Relaxed surfaces of Ni8Al2Si (Cmmm)

Miller indices refer to the conventional cell with roughly a = 3.6 Å, b = 38.8 Å, c = 3.5 Å. A slab's termination, or an adsorbate's site, needn't be the most stable one. Unless it was free, the lattice is the bulk crystal's, which may come from another functional.

A (010) slab (4 Al, 16 Ni and 2 Si atoms, net moment 2.4 μB), relaxed in r2SCAN:
22
Lattice="3.4807 0 0 0 3.5173 0 0 0 31.5863" pbc="T T F"
Ni 1.74 0 7.101
Al 0 1.759 7.065
Ni 0 0 8.827
Ni 1.74 1.759 8.832
Ni 1.74 0 10.515
Si 0 1.759 10.537
Ni 0 0 12.222
Ni 1.74 1.759 12.219
Ni 1.74 0 14.002
Al 0 1.759 14.024
Ni 0 0 15.793
Ni 1.74 1.759 15.793
Ni 1.74 0 17.584
Al 0 1.759 17.562
Ni 0 0 19.364
Ni 1.74 1.759 19.367
Si 0 1.759 21.05
Ni 1.74 0 21.072
Ni 0 0 22.759
Ni 1.74 1.759 22.754
Ni 1.74 0 24.485
Al 0 1.759 24.521

A (010) slab (4 Al, 16 Ni and 2 Si atoms, net moment 1.6 μB), relaxed in RPBE:
22
Lattice="3.5482 0 0 0 3.5911 0 0 0 31.9494" pbc="T T F"
Ni 1.774 0 7.093
Al 0 1.796 7.084
Ni 0 0 8.867
Ni 1.774 1.796 8.873
Ni 1.774 0 10.587
Si 0 1.796 10.617
Ni 0 0 12.326
Ni 1.774 1.796 12.322
Ni 1.774 0 14.144
Al 0 1.796 14.17
Ni 0 0 15.975
Ni 1.774 1.796 15.975
Ni 1.774 0 17.806
Al 0 1.796 17.78
Ni 0 0 19.623
Ni 1.774 1.796 19.628
Si 0 1.796 21.333
Ni 1.774 0 21.363
Ni 0 0 23.083
Ni 1.774 1.796 23.076
Ni 1.774 0 24.856
Al 0 1.796 24.866

A (010) slab with C added as an adsorbate (16 Al, 1 C, 64 Ni and 8 Si atoms, net moment 6.9 μB), relaxed in RPBE with the first 48 atoms held:
89
Lattice="0 7.1823 0 -7.0965 -3.5911 0 0 0 31.9494" pbc="T T F"
Al -3.548 -1.796 5.834
Ni -5.322 0 5.843
Ni -1.774 0 5.843
Al -3.548 1.796 5.834
Al 0 1.796 5.834
Ni -5.322 3.591 5.843
Ni -1.774 3.591 5.843
Al 0 5.387 5.834
Ni -5.322 -1.796 7.623
Ni -3.548 0 7.617
Ni 0 0 7.617
Ni -5.322 1.796 7.623
Ni -1.774 1.796 7.623
Ni -3.548 3.591 7.617
Ni 0 3.591 7.617
Ni -1.774 5.387 7.623
Ni -5.322 0 9.337
Ni -1.774 0 9.337
Ni -5.322 3.591 9.337
Ni -1.774 3.591 9.337
Si -3.548 -1.796 9.367
Si -3.548 1.796 9.367
Si 0 1.796 9.367
Si 0 5.387 9.367
Ni -5.322 -1.796 11.072
Ni -3.548 0 11.076
Ni 0 0 11.076
Ni -5.322 1.796 11.072
Ni -1.774 1.796 11.072
Ni -3.548 3.591 11.076
Ni 0 3.591 11.076
Ni -1.774 5.387 11.072
Al -3.548 -1.796 12.92
Ni -5.322 0 12.894
Ni -1.774 0 12.894
Al -3.548 1.796 12.92
Al 0 1.796 12.92
Ni -5.322 3.591 12.894
Ni -1.774 3.591 12.894
Al 0 5.387 12.92
Ni -5.322 -1.796 14.725
Ni -3.548 0 14.725
Ni 0 0 14.725
Ni -5.322 1.796 14.725
Ni -1.774 1.796 14.725
Ni -3.548 3.591 14.725
Ni 0 3.591 14.725
Ni -1.774 5.387 14.725
Al -3.548 -1.796 16.534
Al -3.548 1.796 16.534
Al 0 1.796 16.524
Al 0 5.386 16.524
Ni -5.314 0 16.557
Ni -1.783 0 16.556
Ni -5.314 3.591 16.556
Ni -1.782 3.591 16.557
Ni 0 0 18.338
Ni -5.322 -1.791 18.381
Ni -3.54 0 18.401
Ni -5.322 1.791 18.381
Ni -1.774 1.8 18.381
Ni -3.556 3.591 18.401
Ni 0 3.591 18.355
Ni -1.774 5.382 18.381
Si -3.548 -1.796 20.09
Ni -5.349 0 20.117
Ni -1.706 0 20.111
Si -3.548 1.796 20.09
Si 0 1.804 20.089
Ni -5.39 3.591 20.111
Ni -1.748 3.591 20.117
Si 0 5.378 20.089
Ni -5.316 -1.807 21.82
Ni -3.546 0 21.803
Ni -5.316 1.807 21.82
Ni -1.78 1.785 21.82
Ni -3.55 3.591 21.803
Ni -1.78 5.398 21.82
Ni 0 0 21.937
Ni 0 3.591 21.86
Al -3.548 -1.796 23.627
Ni -5.245 0 23.585
Ni -1.828 0 23.647
Al -3.548 1.796 23.627
Ni -5.269 3.591 23.647
Ni -1.852 3.591 23.585
Al 0 1.99 23.762
Al 0 5.193 23.762
C 0 0 24.023

A (010) slab with O added as an adsorbate (16 Al, 64 Ni, 1 O and 8 Si atoms, net moment 8.1 μB), relaxed in RPBE with the first 48 atoms held:
89
Lattice="0 7.1823 0 -7.0965 -3.5911 0 0 0 31.9494" pbc="T T F"
Al -3.548 -1.796 5.834
Ni -5.322 0 5.843
Ni -1.774 0 5.843
Al -3.548 1.796 5.834
Al 0 1.796 5.834
Ni -5.322 3.591 5.843
Ni -1.774 3.591 5.843
Al 0 5.387 5.834
Ni -5.322 -1.796 7.623
Ni -3.548 0 7.617
Ni 0 0 7.617
Ni -5.322 1.796 7.623
Ni -1.774 1.796 7.623
Ni -3.548 3.591 7.617
Ni 0 3.591 7.617
Ni -1.774 5.387 7.623
Ni -5.322 0 9.337
Ni -1.774 0 9.337
Ni -5.322 3.591 9.337
Ni -1.774 3.591 9.337
Si -3.548 -1.796 9.367
Si -3.548 1.796 9.367
Si 0 1.796 9.367
Si 0 5.387 9.367
Ni -5.322 -1.796 11.072
Ni -3.548 0 11.076
Ni 0 0 11.076
Ni -5.322 1.796 11.072
Ni -1.774 1.796 11.072
Ni -3.548 3.591 11.076
Ni 0 3.591 11.076
Ni -1.774 5.387 11.072
Al -3.548 -1.796 12.92
Ni -5.322 0 12.894
Ni -1.774 0 12.894
Al -3.548 1.796 12.92
Al 0 1.796 12.92
Ni -5.322 3.591 12.894
Ni -1.774 3.591 12.894
Al 0 5.387 12.92
Ni -5.322 -1.796 14.725
Ni -3.548 0 14.725
Ni 0 0 14.725
Ni -5.322 1.796 14.725
Ni -1.774 1.796 14.725
Ni -3.548 3.591 14.725
Ni 0 3.591 14.725
Ni -1.774 5.387 14.725
Al -3.548 -1.796 16.528
Ni -5.326 0 16.549
Al -3.548 1.796 16.528
Al 0 1.79 16.533
Ni -1.77 3.591 16.549
Al 0 5.392 16.533
Ni -1.771 0 16.556
Ni -5.326 3.591 16.556
Ni -5.322 -1.794 18.376
Ni -3.555 0 18.354
Ni 0 0 18.404
Ni -5.322 1.794 18.376
Ni -1.775 1.797 18.376
Ni -3.541 3.591 18.354
Ni 0 3.591 18.371
Ni -1.775 5.385 18.376
Si -3.548 -1.796 20.11
Ni -5.303 0 20.107
Ni -1.826 0 20.097
Si -3.548 1.796 20.11
Si 0 1.822 20.09
Ni -5.271 3.591 20.097
Ni -1.793 3.591 20.107
Si 0 5.361 20.09
Ni 0 0 21.714
Ni -5.344 -1.806 21.829
Ni -5.344 1.806 21.829
Ni -1.753 1.785 21.829
Ni 0 3.591 21.817
Ni -1.753 5.397 21.829
Ni -3.572 0 21.86
Ni -3.524 3.591 21.86
Al -3.548 -1.796 23.626
Ni -5.424 0 23.591
Ni -1.869 0 23.582
Al -3.548 1.796 23.626
Ni -5.227 3.591 23.582
Ni -1.673 3.591 23.591
Al 0 1.684 23.747
Al 0 5.498 23.747
O 0 0 24.641
